Relaxed surfaces of Ti4Al2Bi (P4/mmm)

Miller indices refer to the conventional cell with roughly a = 4.0 Å, c = 30.8 Å. A slab's termination, or an adsorbate's site, needn't be the most stable one. Unless it was free, the lattice is the bulk crystal's, which may come from another functional.

A (001) slab (8 Al, 4 Bi and 16 Ti atoms, net moment 0.3 μB), relaxed in r2SCAN with the first 20 atoms held:
28
Lattice="4.0336 0 0 0 4.0339 0 0 0 42.927" pbc="T T F"
Bi 2.017 2.017 11.91
Ti 0 0 12.128
Ti 2.017 2.017 14.789
Bi 0 0 15.047
Ti 2.017 0 17.212
Ti 0 2.017 17.212
Al 0 0 19.18
Al 2.017 2.017 19.168
Ti 2.017 0 21.171
Ti 0 2.017 21.171
Al 0 0 23.175
Al 2.017 2.017 23.176
Ti 2.017 0 25.181
Ti 0 2.017 25.181
Al 0 0 27.187
Al 2.017 2.017 27.186
Ti 2.017 0 29.191
Ti 0 2.017 29.191
Al 0 0 31.18
Al 2.017 2.017 31.193
Bi 2.017 2.017 7.444
Ti 0 0 7.645
Ti 2.017 0 9.718
Ti 0 2.017 9.718
Ti 2.017 0 33.193
Ti 0 2.017 33.194
Ti 2.017 2.017 35.253
Bi 0 0 35.515

A (116) slab (40 Al, 20 Bi and 80 Ti atoms, net moment 28 μB), relaxed in r2SCAN with the first 48 atoms held:
140
Lattice="5.7046 0 0 -0.001 35.2818 0 0 0 27.32" pbc="T T F"
Al 0 27.993 11.441
Al 2.852 27.994 11.442
Ti 1.426 25.549 11.716
Ti 4.278 25.549 11.716
Al 0 23.106 11.992
Al 2.852 23.116 11.998
Bi 0 6.09 12.339
Ti 1.426 20.704 12.29
Ti 4.278 20.703 12.29
Ti 2.852 17.893 12.362
Ti 1.427 3.508 12.537
Ti 4.279 3.509 12.538
Ti 2.853 6.324 12.468
Bi 0 18.118 12.487
Al 0 1.107 12.836
Al 2.853 1.096 12.83
Ti 1.426 33.946 13.112
Ti 4.278 33.946 13.112
Al 0 31.501 13.387
Al 2.852 31.501 13.387
Bi 0 13.991 13.46
Ti 2.852 14.182 13.566
Ti 0 8.62 13.742
Ti 1.426 11.434 13.672
Ti 4.279 11.434 13.672
Ti 1.426 29.056 13.661
Ti 4.278 29.056 13.661
Bi 2.853 8.84 13.864
Al 0 26.61 13.936
Al 2.852 26.61 13.935
Ti 1.426 24.165 14.211
Ti 4.278 24.166 14.211
Al 0 21.733 14.492
Al 2.852 21.722 14.486
Bi 2.853 4.706 14.833
Ti 1.426 19.319 14.784
Ti 4.279 19.32 14.785
Ti 0 16.509 14.856
Ti 1.427 2.125 15.032
Ti 4.279 2.125 15.032
Ti 0 4.94 14.963
Bi 2.852 16.735 14.981
Al 0 34.994 15.324
Al 2.852 35.005 15.331
Ti 1.426 32.562 15.606
Ti 4.278 32.562 15.606
Al 0 30.117 15.881
Al 2.852 30.118 15.881
Bi 5.702 8.809 6.925
Ti 2.851 8.928 7.614
Ti 1.429 6.306 7.748
Ti 4.273 6.305 7.748
Al 0 3.8 7.83
Al 2.852 3.758 7.798
Bi 5.683 16.736 8.016
Ti 1.432 1.333 8.237
Ti 4.273 1.333 8.237
Al -0.001 34.114 8.383
Al 2.852 34.109 8.376
Bi 2.839 11.743 8.512
Ti 2.825 16.883 8.731
Ti 5.691 11.319 8.782
Ti 1.331 14.247 8.804
Ti 4.304 14.262 8.782
Ti 1.426 31.708 8.808
Ti 4.277 31.708 8.808
Al -0.001 29.224 8.928
Al 2.852 29.225 8.927
Ti 1.426 26.829 9.344
Ti 4.278 26.829 9.344
Al 2.851 24.334 9.494
Al -0.001 24.365 9.484
Ti 5.704 7.745 9.73
Bi 2.849 19.522 9.773
Ti 5.701 19.109 9.87
Ti 1.343 21.973 9.882
Ti 4.358 21.973 9.883
Bi 2.852 7.499 9.964
Ti 1.445 4.9 10.072
Ti 4.259 4.9 10.072
Al 0 2.465 10.335
Al 2.853 2.471 10.345
Ti 1.43 0.048 10.632
Ti 4.276 0.048 10.632
Ti 5.689 15.669 10.87
Al -0.001 32.877 10.906
Al 2.852 32.875 10.907
Bi 2.838 15.352 11.029
Ti 2.856 10.125 11.133
Ti 1.438 12.794 11.111
Ti 4.291 12.81 11.089
Ti 1.426 30.433 11.19
Ti 4.278 30.433 11.189
Bi 0.002 10.204 11.365
Bi 2.852 12.644 15.967
Ti 1.427 27.682 16.135
Ti 4.278 27.682 16.134
Ti 1.418 10.098 16.228
Ti 4.272 10.087 16.246
Ti 5.703 12.667 16.174
Bi 0.012 7.501 16.289
Ti 2.865 7.161 16.43
Al 0 25.245 16.425
Al 2.852 25.245 16.426
Ti 1.428 22.783 16.697
Ti 4.277 22.783 16.697
Al 0.001 20.362 16.98
Al 2.853 20.363 16.993
Ti 1.41 17.929 17.252
Ti 4.297 17.928 17.251
Ti 1.51 0.824 17.43
Ti 4.197 0.824 17.43
Ti 2.854 3.68 17.436
Bi 0.004 15.323 17.361
Bi 0.002 3.266 17.579
Ti 2.856 15.093 17.597
Al 2.852 33.733 17.878
Al 0 33.765 17.864
Ti 1.425 31.275 17.977
Ti 4.28 31.275 17.977
Al 0 28.885 18.394
Al 2.853 28.888 18.396
Ti 1.57 8.627 18.519
Ti 4.195 8.615 18.536
Ti 2.866 11.499 18.542
Ti 1.427 26.403 18.521
Ti 4.279 26.403 18.521
Ti 0.019 5.933 18.567
Bi 0.014 11.081 18.811
Al 0.001 23.999 18.947
Al 2.853 24 18.946
Ti 1.429 21.492 19.097
Ti 4.278 21.491 19.097
Bi 2.869 6.096 19.287
Al 2.854 19.049 19.484
Al 0.002 19.083 19.505
Ti 1.423 16.535 19.572
Ti 4.288 16.535 19.572
Ti 0.002 13.907 19.72
Bi 2.855 14.043 20.412

A (100) slab (24 Al, 12 Bi and 48 Ti atoms, net moment 5.6 μB), relaxed in r2SCAN with the first 28 atoms held:
84
Lattice="4.0339 0 0 0 30.8533 0 0 0 24.7841" pbc="T T F"
Ti 2.017 0 11.384
Al 0 2.005 11.384
Ti 2.017 4.01 11.384
Al 0 5.999 11.384
Ti 2.017 7.967 11.384
Bi 0 10.128 11.384
Ti 0 13.022 11.384
Ti 2.017 15.449 11.384
Ti 0 17.8 11.384
Bi 0 20.719 11.384
Ti 2.017 22.884 11.384
Al 0 24.852 11.384
Ti 2.017 26.843 11.384
Al 0 28.847 11.384
Ti 0 0 13.4
Al 2.017 2.005 13.4
Ti 0 4.009 13.4
Al 2.017 6.012 13.4
Ti 0 7.967 13.4
Ti 2.017 10.396 13.4
Bi 2.017 13.273 13.4
Ti 0 15.449 13.4
Bi 2.017 17.582 13.4
Ti 2.017 20.461 13.4
Ti 0 22.884 13.4
Al 2.017 24.84 13.4
Ti 0 26.843 13.4
Al 2.017 28.848 13.4
Bi 0 10.203 7.081
Bi 0 20.633 7.107
Ti 0 17.523 7.324
Ti 2.017 0.001 7.442
Al 0 2.006 7.409
Ti 2.017 4.008 7.44
Al 0 6.002 7.428
Ti 0 13.289 7.379
Ti 2.017 15.435 7.395
Al 0 24.843 7.419
Ti 2.017 26.856 7.449
Al 0 28.854 7.418
Ti 2.017 8.026 7.457
Ti 2.017 22.795 7.486
Ti 0 8.071 9.302
Ti 2.017 10.349 9.293
Bi 2.017 17.599 9.344
Ti 2.017 20.488 9.295
Ti 0 22.807 9.33
Ti 0 0.012 9.385
Al 2.017 2.007 9.374
Ti 0 3.986 9.386
Al 2.017 6.02 9.374
Bi 2.017 13.254 9.367
Ti 0 15.434 9.425
Al 2.017 24.838 9.376
Ti 0 26.852 9.373
Al 2.017 28.852 9.375
Ti 2.017 8.038 15.346
Ti 2.017 -0.001 15.407
Al 0 2.011 15.414
Ti 2.017 4.032 15.413
Al 0 6.03 15.435
Bi 0 10.206 15.424
Bi 0 20.653 15.435
Ti 2.017 22.823 15.364
Al 0 24.825 15.44
Ti 2.017 26.822 15.418
Al 0 28.839 15.415
Ti 0 13.098 15.497
Ti 2.017 15.453 15.49
Ti 0 17.749 15.486
Ti 0 4.041 17.34
Ti 0 15.429 17.328
Ti 0 26.819 17.341
Ti 0 30.848 17.337
Al 2.017 2.014 17.363
Al 2.017 6.081 17.376
Ti 0 8.042 17.372
Ti 2.017 10.198 17.421
Ti 2.017 20.636 17.428
Ti 0 22.811 17.383
Al 2.017 24.779 17.386
Al 2.017 28.835 17.365
Bi 2.017 13.264 17.66
Bi 2.017 17.594 17.685

A (101) slab (24 Al, 12 Bi and 48 Ti atoms, net moment 6.7 μB), relaxed in r2SCAN with the first 37 atoms held:
84
Lattice="4.0339 0 0 0 31.1159 0 0 0 28.3536" pbc="T T F"
Ti 2.017 6.854 11.73
Ti 0 21.907 11.664
Al 2.017 23.846 11.917
Bi 0 8.997 12.01
Ti 0 25.832 12.177
Ti 0 11.866 12.385
Al 2.017 27.82 12.437
Ti 2.017 14.272 12.7
Ti 0 29.808 12.697
Al 2.017 0.68 12.957
Ti 0 16.604 13.004
Ti 0 2.668 13.216
Bi 0 19.498 13.383
Al 2.017 4.654 13.476
Ti 0 6.593 13.73
Ti 2.017 21.645 13.663
Al 0 23.597 13.919
Ti 2.017 9.001 14.044
Ti 2.017 25.571 14.177
Bi 2.017 11.854 14.417
Al 0 27.558 14.436
Ti 0 14.011 14.699
Ti 2.017 29.547 14.696
Al 0 0.42 14.957
Bi 2.017 16.126 14.976
Ti 2.017 2.407 15.216
Ti 2.017 18.981 15.349
Al 0 4.38 15.474
Ti 2.017 6.331 15.729
Ti 0 21.384 15.663
Al 2.017 23.323 15.917
Bi 0 8.474 16.009
Ti 0 25.309 16.176
Ti 0 11.344 16.385
Al 2.017 27.297 16.436
Ti 2.017 13.75 16.699
Ti 0 29.285 16.696
Ti 2.017 20.898 7.356
Ti 0 22.625 7.672
Al 2.017 24.414 7.952
Ti 0 26.344 8.286
Al 2.017 28.328 8.52
Ti 0 30.312 8.801
Al 2.017 1.192 9.034
Bi 0 19.95 9.21
Ti 0 3.181 9.286
Al 2.017 5.199 9.496
Ti 0 7.146 9.743
Ti 2.017 22.161 9.722
Al 0 24.135 9.946
Ti 2.017 9.298 10.055
Ti 2.017 26.072 10.2
Bi 2.017 12.354 10.267
Al 0 28.08 10.45
Ti 2.017 30.071 10.727
Bi 2.017 16.6 10.783
Ti 0 14.439 10.892
Al 0 0.947 10.964
Ti 2.017 2.961 11.224
Ti 2.017 19.515 11.306
Al 0 4.926 11.441
Al 2.017 0.158 16.953
Ti 0 15.996 17.061
Ti 0 2.124 17.185
Al 2.017 4.128 17.472
Ti 2.017 21.089 17.484
Bi 0 18.954 17.555
Ti 0 6.127 17.79
Al 0 23.078 17.866
Ti 2.017 8.321 18.107
Ti 2.017 25.06 18.104
Bi 2.017 11.207 18.359
Al 0 27.039 18.38
Ti 0 13.396 18.599
Ti 2.017 29.036 18.616
Al 0 31.026 18.9
Ti 2.017 1.886 19.132
Bi 2.017 15.587 19.191
Al 0 3.84 19.407
Ti 2.017 5.819 19.663
Bi 0 7.912 20.295
Ti 0 10.972 20.353
Ti 2.017 12.967 20.586
Ti 0 14.575 21.111

A (112) slab (32 Al, 16 Bi and 64 Ti atoms, net moment 11.2 μB), relaxed in r2SCAN with the first 42 atoms held:
112
Lattice="5.7046 0 0 -0.0003 31.3763 0 0 0 25.6098" pbc="T T F"
Ti 1.426 3.165 10.884
Ti 4.279 3.165 10.884
Ti 2.852 12.286 11.12
Bi 0 12.534 11.166
Al 0 28.366 11.192
Al 2.852 28.367 11.193
Ti 1.426 22.243 11.511
Ti 4.279 22.244 11.511
Ti 1.426 7.057 11.603
Ti 4.279 7.056 11.603
Al 0 0.935 11.922
Al 2.853 0.934 11.922
Bi 0 16.77 11.949
Ti 2.852 16.985 11.989
Ti 1.426 26.137 12.231
Ti 4.279 26.136 12.23
Ti 0 19.602 12.473
Bi 2.852 19.855 12.519
Al 0 4.862 12.648
Al 2.853 4.875 12.65
Ti 1.426 14.413 12.964
Ti 4.279 14.413 12.964
Ti 1.426 30.079 12.96
Ti 4.279 30.079 12.96
Al 0 23.907 13.269
Al 2.852 23.919 13.271
Bi 0 8.922 13.399
Ti 2.853 9.185 13.447
Ti 1.427 2.646 13.689
Ti 4.279 2.646 13.689
Ti 0 11.768 13.925
Bi 2.853 12.015 13.97
Al 0 27.848 13.997
Al 2.852 27.848 13.997
Ti 1.426 21.725 14.315
Ti 4.279 21.724 14.315
Ti 1.427 6.538 14.408
Ti 4.279 6.538 14.408
Al 0 0.415 14.726
Al 2.853 0.416 14.727
Bi 2.853 16.251 14.754
Ti 0 16.466 14.793
Bi 5.703 9.8 7.38
Ti 4.227 15.384 7.429
Ti 1.427 31.035 7.605
Ti 4.28 31.102 7.56
Ti 1.028 15.259 7.69
Al 0 24.914 7.826
Al 2.853 24.971 7.805
Ti 2.859 10.061 8.009
Bi 2.815 12.978 8.095
Ti 1.423 3.589 8.24
Ti 4.278 3.583 8.249
Al 2.86 28.792 8.344
Al 5.697 28.797 8.345
Ti 5.66 12.688 8.386
Ti 1.518 22.817 8.797
Ti 4.187 22.821 8.798
Ti 1.409 7.672 8.879
Ti 4.286 7.661 8.874
Bi 2.765 17.362 8.872
Al 0.018 1.412 9.192
Al 2.835 1.412 9.191
Ti 5.622 17.438 9.225
Bi 5.702 20.405 9.396
Ti 1.419 26.658 9.466
Ti 4.286 26.652 9.477
Ti 2.855 20.196 9.719
Al 2.85 5.397 9.824
Al 5.703 5.402 9.829
Ti 4.415 14.934 10
Ti 4.279 30.557 10.139
Ti 1.591 14.894 10.24
Ti 1.426 30.552 10.205
Ti 0.016 9.698 10.419
Al 0.003 24.443 10.494
Al 2.849 24.464 10.521
Bi 2.864 9.46 10.679
Ti 1.427 25.623 15.001
Ti 4.284 25.616 15.036
Bi 0 19.321 15.255
Al 0 4.317 15.403
Al 2.853 4.338 15.433
Ti 2.853 19.044 15.623
Ti 1.425 29.608 15.732
Ti 4.278 29.616 15.731
Ti 1.336 13.886 15.765
Ti 4.358 13.89 15.753
Al 0 23.388 16.079
Al 2.852 23.398 16.065
Ti 0.001 8.686 16.2
Ti 1.432 2.094 16.469
Ti 4.272 2.094 16.47
Bi 2.853 8.386 16.491
Ti 2.845 11.29 16.623
Al 2.859 27.434 16.797
Al 5.691 27.442 16.804
Ti 1.449 21.164 17.024
Ti 4.251 21.163 17.021
Ti 1.337 5.972 17.119
Ti 4.369 5.972 17.119
Bi 5.697 11.585 17.053
Al 0 31.293 17.406
Al 2.851 31.293 17.405
Ti 2.844 16.443 17.503
Ti 1.4 25.196 17.619
Ti 4.295 25.179 17.63
Bi 5.697 15.614 17.743
Ti 0.002 18.507 17.891
Al 0 3.812 18.117
Al 2.853 3.869 18.099
Bi 2.852 19.134 18.643

A (116) slab (40 Al, 20 Bi and 80 Ti atoms, net moment 22.5 μB), relaxed in r2SCAN with the first 54 atoms held:
140
Lattice="5.7046 0 0 -0.001 35.2818 0 0 0 26.8967" pbc="T T F"
Ti 1.426 29.795 11.24
Ti 4.279 29.795 11.24
Al 0 27.35 11.515
Al 2.852 27.351 11.515
Bi 2.853 9.841 11.588
Ti 0.001 10.032 11.694
Ti 1.427 7.284 11.8
Ti 4.279 7.284 11.8
Ti 1.426 24.905 11.789
Ti 4.279 24.905 11.789
Ti 2.853 4.47 11.87
Bi 0.001 4.69 11.992
Al 0 22.459 12.064
Al 2.853 22.46 12.064
Ti 1.427 20.015 12.339
Ti 4.279 20.015 12.339
Al 0 17.572 12.614
Al 2.853 17.582 12.62
Ti 1.427 15.17 12.913
Ti 4.279 15.169 12.912
Bi 0.001 0.556 12.961
Ti 2.853 12.359 12.985
Ti 2.853 0.79 13.091
Bi 0.001 12.584 13.109
Ti 1.426 33.256 13.16
Ti 4.279 33.256 13.16
Al 2.852 30.843 13.452
Al 0 30.855 13.459
Ti 1.426 28.412 13.734
Ti 4.279 28.412 13.735
Al 0 25.967 14.009
Al 2.853 25.967 14.009
Bi 0.001 8.457 14.082
Ti 2.853 8.648 14.188
Ti 1.427 5.9 14.295
Ti 4.279 5.9 14.295
Ti 1.427 23.521 14.284
Ti 4.279 23.522 14.284
Ti 0.001 3.086 14.365
Bi 2.853 3.306 14.487
Al 0 21.076 14.558
Al 2.853 21.076 14.558
Ti 1.427 18.631 14.833
Ti 4.279 18.632 14.833
Al 0.001 16.199 15.114
Al 2.853 16.188 15.108
Ti 1.427 13.785 15.407
Ti 4.279 13.786 15.407
Ti 0.001 10.975 15.479
Bi 2.852 34.454 15.455
Bi 2.853 11.201 15.604
Ti 0 34.688 15.585
Ti 1.426 31.873 15.654
Ti 4.279 31.872 15.654
Bi 0.018 3.263 7.546
Al 5.702 20.242 7.631
Al 2.848 20.3 7.602
Ti 1.39 22.679 7.567
Ti 4.311 22.68 7.568
Bi 5.698 15.368 7.752
Ti 1.488 17.909 8.006
Ti 4.201 17.912 8.005
Ti 2.846 15.323 8.148
Ti 2.872 3.365 8.222
Ti 1.442 0.756 8.357
Ti 4.293 0.758 8.369
Al 0.001 33.531 8.444
Al 2.86 33.495 8.424
Bi 0.025 11.115 8.734
Ti 1.423 31.103 8.826
Ti 4.286 31.099 8.867
Al 2.861 28.617 8.975
Al 5.696 28.612 8.982
Bi 2.864 6.149 9.22
Ti 2.884 11.362 9.307
Ti 0.012 5.762 9.412
Ti 4.36 8.656 9.448
Ti 1.428 26.214 9.358
Ti 4.276 26.205 9.359
Ti 1.382 8.642 9.459
Al 0 23.812 9.625
Al 2.85 23.795 9.624
Ti 1.422 21.379 9.878
Ti 4.28 21.376 9.877
Al -0.001 18.948 10.132
Al 2.852 18.945 10.166
Ti 5.692 13.691 10.305
Ti 0.006 2.213 10.362
Ti 1.415 16.509 10.356
Ti 4.305 16.496 10.36
Bi 2.857 1.937 10.572
Bi 2.843 13.923 10.603
Ti 1.439 34.64 10.679
Ti 4.264 34.633 10.689
Al 0.006 32.216 10.952
Al 2.848 32.219 10.962
Al 2.85 29.463 15.909
Al 0.002 29.468 15.95
Ti 1.423 27.041 16.219
Ti 4.281 27.044 16.215
Al 0.002 24.617 16.489
Al 2.851 24.619 16.487
Bi 2.853 7.105 16.614
Ti 4.345 4.563 16.784
Ti 0.004 7.259 16.84
Ti 1.427 22.173 16.753
Ti 4.279 22.175 16.755
Bi 5.683 1.94 16.888
Ti 1.482 4.495 16.874
Ti 2.83 1.596 17.01
Al 0.001 19.731 16.995
Al 2.854 19.731 16.994
Ti 1.428 17.304 17.311
Ti 4.28 17.302 17.307
Ti 4.338 12.432 17.739
Al 0.005 14.896 17.662
Al 2.854 14.894 17.657
Ti 1.378 12.429 17.753
Ti 2.862 9.69 17.892
Ti 1.512 30.558 18.041
Ti 4.19 30.556 18.041
Ti 2.853 33.413 18.052
Bi 5.702 32.996 18.196
Bi 0.005 9.897 18.454
Al 0 28.226 18.481
Al 2.851 28.193 18.489
Ti 1.425 25.738 18.596
Ti 4.28 25.74 18.591
Ti 2.776 5.618 19.018
Al 0 23.349 19.019
Al 2.853 23.353 19.021
Ti 4.036 3.053 19.056
Ti 1.429 20.858 19.115
Ti 4.278 20.859 19.116
Ti 5.589 0.377 19.167
Ti 1.36 3.03 19.172
Bi 5.629 5.563 19.421
Al 0 18.474 19.401
Al 2.855 18.468 19.398
Bi 2.755 0.536 19.889

A (115) slab (32 Al, 16 Bi and 64 Ti atoms, net moment 16.7 μB), relaxed in r2SCAN with the first 50 atoms held:
112
Lattice="5.7046 0 0 2.8515 33.99 0 0 0 24.6879" pbc="T T F"
Bi 5.705 9.193 10.305
Ti 2.852 9.436 10.417
Al 2.852 29.775 10.392
Al 5.704 29.776 10.392
Ti 1.426 6.633 10.693
Ti 4.279 6.634 10.693
Bi 5.704 17.156 10.843
Ti 4.278 27.358 10.846
Ti 7.13 27.358 10.846
Ti 2.852 17.354 10.935
Al 2.852 4.249 11.162
Al 5.705 4.26 11.167
Ti 1.426 14.621 11.243
Ti 4.278 14.621 11.243
Al 2.852 24.941 11.3
Al 5.704 24.952 11.305
Ti 5.705 11.82 11.519
Ti 1.426 1.844 11.622
Ti 4.279 1.845 11.622
Bi 2.852 12.048 11.625
Ti 4.278 22.568 11.774
Ti 7.13 22.567 11.773
Ti 5.704 19.77 12.052
Al 2.852 33.417 12.075
Al 5.704 33.416 12.075
Bi 2.852 20.004 12.16
Ti 4.278 30.998 12.528
Ti 7.13 30.998 12.528
Bi 2.852 7.997 12.894
Ti 5.705 8.24 13.007
Al 2.852 28.579 12.981
Al 5.704 28.579 12.981
Ti 1.426 5.437 13.282
Ti 4.279 5.437 13.282
Bi 2.852 15.959 13.433
Ti 4.278 26.161 13.435
Ti 7.13 26.161 13.435
Ti 5.705 16.157 13.524
Al 2.853 3.064 13.756
Al 5.705 3.052 13.751
Ti 1.426 13.425 13.832
Ti 4.279 13.425 13.832
Al 5.704 23.744 13.889
Al 2.852 23.756 13.894
Ti 2.852 10.624 14.108
Ti 1.427 0.648 14.211
Ti 4.279 0.647 14.211
Bi 5.705 10.852 14.214
Ti 4.278 21.37 14.363
Ti 7.131 21.371 14.363
Bi 2.852 10.321 7.413
Ti 4.278 33.204 7.572
Ti 7.13 33.243 7.561
Al 2.844 30.82 7.777
Al 5.71 30.82 7.776
Ti 5.704 10.582 7.929
Bi 2.852 18.291 7.931
Ti 1.48 7.81 8.265
Ti 4.224 7.811 8.266
Ti 4.277 28.46 8.379
Ti 7.13 28.47 8.379
Al 2.852 5.342 8.518
Al 5.704 5.339 8.538
Ti 5.704 18.555 8.49
Al 2.861 26.053 8.632
Bi 5.704 13.346 8.748
Al 5.693 26.008 8.691
Ti 1.507 15.833 8.797
Ti 4.197 15.833 8.798
Ti 2.852 12.976 8.989
Ti 1.431 2.985 9.103
Ti 4.272 2.989 9.108
Bi 5.707 21.28 9.28
Ti 4.155 23.705 9.27
Ti 7.247 23.72 9.263
Al 2.849 0.587 9.514
Al 5.708 0.59 9.514
Ti 2.855 20.88 9.48
Ti 4.278 32.16 9.957
Ti 7.13 32.164 9.957
Bi 5.706 18.804 14.644
Al 2.848 32.236 14.612
Al 5.708 32.237 14.612
Ti 2.854 18.545 14.896
Ti 4.279 29.86 15.079
Ti 7.13 29.862 15.088
Ti 2.855 7.123 15.561
Al 2.851 27.491 15.595
Al 5.706 27.49 15.601
Ti 1.514 4.286 15.778
Ti 4.191 4.286 15.778
Bi 5.706 6.743 15.757
Ti 4.276 25.018 15.92
Ti 7.132 25.016 15.925
Ti 2.851 15.065 16.099
Ti 1.556 12.226 16.258
Ti 4.146 12.226 16.256
Bi 5.704 14.691 16.283
Al 2.852 1.948 16.412
Al 5.706 1.984 16.392
Al 2.853 22.635 16.513
Al 5.703 22.665 16.522
Ti 5.703 9.47 16.596
Ti 4.277 33.474 16.657
Ti 7.133 33.471 16.659
Ti 4.279 20.125 16.775
Ti 7.129 20.129 16.776
Bi 2.851 9.741 17.142
Ti 5.702 17.551 17.089
Al 2.854 31.122 17.107
Al 5.702 31.13 17.109
Bi 2.85 17.703 17.786

A (115) slab (32 Al, 16 Bi and 64 Ti atoms, net moment 27.4 μB), relaxed in r2SCAN with the first 43 atoms held:
112
Lattice="5.7046 0 0 2.8515 33.99 0 0 0 26.0543" pbc="T T F"
Bi 2.852 20.004 10.937
Ti 4.278 30.998 11.305
Ti 7.13 30.998 11.305
Bi 2.852 7.997 11.671
Ti 5.705 8.24 11.784
Al 2.852 28.579 11.759
Al 5.704 28.579 11.758
Ti 1.426 5.437 12.059
Ti 4.279 5.437 12.059
Bi 2.852 15.959 12.21
Ti 4.278 26.161 12.212
Ti 7.13 26.161 12.212
Ti 5.705 16.157 12.301
Al 2.853 3.064 12.534
Al 5.705 3.052 12.528
Ti 1.426 13.425 12.609
Ti 4.279 13.425 12.609
Al 5.704 23.744 12.666
Al 2.852 23.756 12.671
Ti 2.852 10.624 12.886
Ti 1.427 0.648 12.988
Ti 4.279 0.647 12.988
Bi 5.705 10.852 12.991
Ti 4.278 21.37 13.14
Ti 7.131 21.371 13.14
Ti 2.852 18.573 13.418
Al 2.852 32.219 13.441
Al 5.704 32.22 13.442
Bi 5.705 18.807 13.526
Ti 4.278 29.801 13.895
Ti 7.13 29.801 13.894
Bi 5.705 6.8 14.261
Al 2.852 27.382 14.347
Al 5.704 27.382 14.348
Ti 2.853 7.043 14.373
Ti 1.427 4.24 14.648
Ti 4.279 4.24 14.649
Bi 5.705 14.762 14.799
Ti 4.278 24.965 14.801
Ti 7.131 24.964 14.801
Ti 2.852 14.961 14.89
Al 2.853 1.855 15.117
Al 5.705 1.867 15.123
Al 2.853 5.349 7.494
Al 5.705 5.287 7.474
Ti 1.429 2.948 7.936
Ti 4.276 2.948 7.936
Al 2.853 0.466 8.246
Al 5.705 0.463 8.24
Bi 5.707 9.2 8.797
Ti 4.278 32.093 8.84
Ti 7.13 32.093 8.84
Al 2.852 29.626 9.15
Al 5.704 29.624 9.151
Ti 2.855 9.337 9.268
Bi 5.704 17.097 9.3
Ti 1.387 6.671 9.459
Ti 4.32 6.671 9.459
Ti 4.276 27.265 9.748
Ti 7.133 27.265 9.748
Ti 2.852 17.361 9.87
Al 2.853 4.254 9.955
Al 5.705 4.256 9.963
Al 5.704 24.808 10.047
Bi 2.852 12.137 10.127
Al 2.852 24.802 10.056
Ti 1.352 14.642 10.161
Ti 4.353 14.642 10.161
Ti 1.427 1.835 10.403
Ti 4.278 1.835 10.402
Ti 5.704 11.801 10.363
Ti 4.31 22.487 10.653
Ti 7.098 22.486 10.653
Ti 5.704 19.637 10.857
Al 2.852 33.403 10.859
Al 5.704 33.404 10.858
Ti 1.425 12.262 15.272
Ti 4.279 12.263 15.271
Al 2.853 22.562 15.258
Al 5.704 22.568 15.265
Bi 2.854 9.688 15.513
Ti 4.282 33.505 15.519
Ti 7.127 33.505 15.519
Ti 5.707 9.39 15.634
Ti 4.266 20.162 15.715
Ti 7.144 20.163 15.714
Bi 2.853 17.596 16.017
Al 2.852 31.16 16.04
Al 5.704 31.159 16.045
Ti 5.705 17.344 16.271
Ti 4.281 28.688 16.366
Ti 7.128 28.689 16.366
Ti 5.706 5.859 16.913
Al 2.852 26.327 16.962
Al 5.705 26.328 16.964
Ti 1.397 3.118 17.063
Ti 4.309 3.118 17.063
Bi 2.854 5.575 17.117
Ti 4.281 23.833 17.294
Ti 7.128 23.833 17.294
Ti 5.706 13.872 17.48
Ti 1.314 10.997 17.657
Ti 4.395 10.999 17.656
Bi 2.854 13.502 17.693
Ti 2.852 8.31 17.911
Al 5.705 21.435 17.863
Al 2.852 21.466 17.885
Ti 4.277 18.931 18.146
Ti 7.13 18.93 18.145
Ti 2.85 16.374 18.48
Bi 5.705 8.495 18.552
Bi 5.702 16.512 19.164
